Relaxed structures from a DFT study of a free-standing (001) film of 6 cation layers cut from polar orthorhombic (Pca21) Hf0.5Zr0.5O2; polar axis c, Hf and Zr in alternate planes, with 1 × (O replaced by NH) on each face per 26 Å² cell, faces named by its polarization as cut

They can include metastable forms, forms that only their symmetry keeps from distorting, and reference structures, such as a clean host or a free molecule. Many lattices were held, and may come from another functional. Learned potentials proposed many of the starting structures, and made any amorphous part.

A film (2 H, 6 Hf, 2 N, 22 O and 6 Zr atoms), relaxed in r2SCAN+rVV10:
38
Lattice="5.0381 0 0 -0.0016 5.2489 0 0 0 31.2" pbc="T T F"
H 2.147 1.262 6.991
N 2.174 1.302 8.011
O 4.793 3.953 8.276
Zr 3.461 2.632 9.051
Hf 0.972 0.013 9.234
O 4.673 1.34 10.006
O 2.368 4.012 10.131
O 2.182 1.379 10.609
O 4.952 4.131 10.923
Hf 3.595 0.261 11.612
Zr 1.25 2.866 11.842
O 0.029 1.181 12.757
O 2.598 4.181 12.829
O 2.515 1.579 13.059
O 0.237 3.739 13.5
Hf 1.37 0.093 14.247
Zr 3.92 2.421 14.287
O 3.197 0.567 15.195
O 0.562 1.732 15.336
O 3.081 3.349 15.866
O 0.677 4.514 16.004
Zr 1.401 2.661 16.915
Hf 3.888 4.99 16.953
O 2.757 1.342 17.7
O 5.033 3.505 18.141
O 0.081 0.903 18.37
O 2.548 3.902 18.444
Zr 3.769 2.218 19.358
Hf 1.076 4.824 19.587
O 2.435 0.953 20.278
O 4.701 3.704 20.59
O 4.889 1.071 21.068
O 2.154 3.743 21.193
Hf 3.491 5.069 21.967
Zr 0.944 2.45 22.148
O 2.276 1.129 22.923
N 4.694 3.78 23.189
H 4.666 3.819 24.209

A film (2 H, 6 Hf, 2 N, 22 O and 6 Zr atoms), relaxed in r2SCAN+rVV10:
38
Lattice="5.0381 0 0 -0.0016 5.2489 0 0 0 31.2" pbc="T T F"
H 2.881 3.423 6.999
O 0.936 1.048 7.786
N 3.132 3.6 7.976
Zr 4.793 2.354 8.699
Hf 2.035 5.08 8.981
O 3.575 1.02 9.476
O 0.477 3.939 9.887
O 0.898 1.353 10.384
O 2.827 4.264 10.855
Hf 4.469 0.19 11.291
Zr 1.647 2.829 11.659
O 3.266 1.629 12.058
O 0.08 3.933 12.623
O 0.546 1.205 12.963
O 2.384 3.51 13.569
Zr 4.049 2.336 13.926
Hf 1.201 4.978 14.322
O 2.876 0.857 14.673
O 4.708 3.855 15.292
O 0.153 1.278 15.586
O 1.984 4.283 16.204
Hf 3.659 0.161 16.554
Zr 0.812 2.797 16.948
O 2.489 1.643 17.293
O 4.312 3.934 17.924
O 4.783 1.205 18.25
O 1.592 3.498 18.812
Zr 3.22 2.314 19.217
Hf 0.391 4.94 19.577
O 2.046 0.853 19.966
O 3.982 3.781 20.533
O 4.372 1.193 20.976
O 1.33 4.089 21.368
Hf 2.829 0.057 21.884
Zr 0.176 2.717 22.155
O 1.681 1.455 22.739
N 3.938 4.028 23.188
H 3.847 4.087 24.201

A film (2 H, 6 Hf, 2 N, 22 O and 6 Zr atoms), relaxed in r2SCAN+rVV10:
38
Lattice="5.0381 0 0 -0.0016 5.2489 0 0 0 31.5" pbc="T T F"
H 2.283 5.051 7.014
N 2.323 4.944 8.028
O 4.836 2.127 8.349
Zr 3.604 3.599 9.016
Hf 1.072 0.893 9.294
O 2.293 2.392 9.842
O 4.979 4.581 10.204
O 2.467 4.895 10.7
O 0.131 1.765 11.082
Zr 1.378 3.361 11.603
Hf 3.904 0.461 11.969
O 2.675 2.052 12.45
O 4.961 4.125 12.922
O 2.43 4.503 13.302
O 4.737 1.291 13.752
Zr 3.498 2.906 14.231
Hf 0.975 5.235 14.633
O 2.193 1.603 15.081
O 4.948 3.659 15.585
O 2.442 4.054 15.932
O 0.142 0.83 16.398
Zr 1.378 2.443 16.873
Hf 3.905 4.769 17.273
O 2.676 1.135 17.734
O 4.978 3.212 18.212
O 2.446 3.586 18.597
O 4.754 0.388 19.026
Zr 3.492 1.959 19.539
Hf 0.979 4.323 19.896
O 2.228 0.648 20.422
O 4.888 2.85 20.81
O 2.372 3.109 21.31
O 0.059 0.051 21.635
Zr 1.301 1.508 22.263
Hf 3.804 4.05 22.424
O 2.572 0.243 23.152
N 4.993 2.72 23.473
H 4.991 2.595 24.486

A film (2 H, 6 Hf, 2 N, 22 O and 6 Zr atoms), relaxed in r2SCAN+rVV10:
38
Lattice="5.0381 0 0 -0.0016 5.2489 0 0 0 31.3" pbc="T T F"
H 0.301 4.62 6.995
O 2.686 2.335 7.938
N 0.241 4.787 8.003
Hf 1.477 1.074 8.86
Zr 3.919 3.532 9.046
O 2.715 5.038 9.673
O 0.006 1.944 9.977
O 2.521 2.231 10.551
O 4.888 4.419 10.835
Hf 3.637 0.731 11.417
Zr 1.095 3.113 11.768
O 2.366 4.675 12.289
O 0.058 1.485 12.71
O 2.585 1.848 13.12
O 0.264 3.947 13.559
Hf 1.512 0.299 14.044
Zr 4.021 2.628 14.44
O 2.776 4.233 14.922
O 0.046 1.018 15.38
O 2.553 1.406 15.74
O 4.84 3.471 16.228
Hf 3.614 5.081 16.686
Zr 1.098 2.162 17.086
O 2.34 3.776 17.57
O 0.031 0.568 18.015
O 2.562 0.944 18.401
O 0.271 3.021 18.864
Hf 1.502 4.609 19.351
Zr 4.017 1.712 19.716
O 2.766 3.306 20.239
O 0.068 0.179 20.618
O 2.58 0.491 21.12
O 4.932 2.684 21.475
Hf 3.708 4.18 22.026
Zr 1.204 1.476 22.303
O 2.436 2.947 22.973
N 4.962 0.13 23.291
H 4.923 0.022 24.305
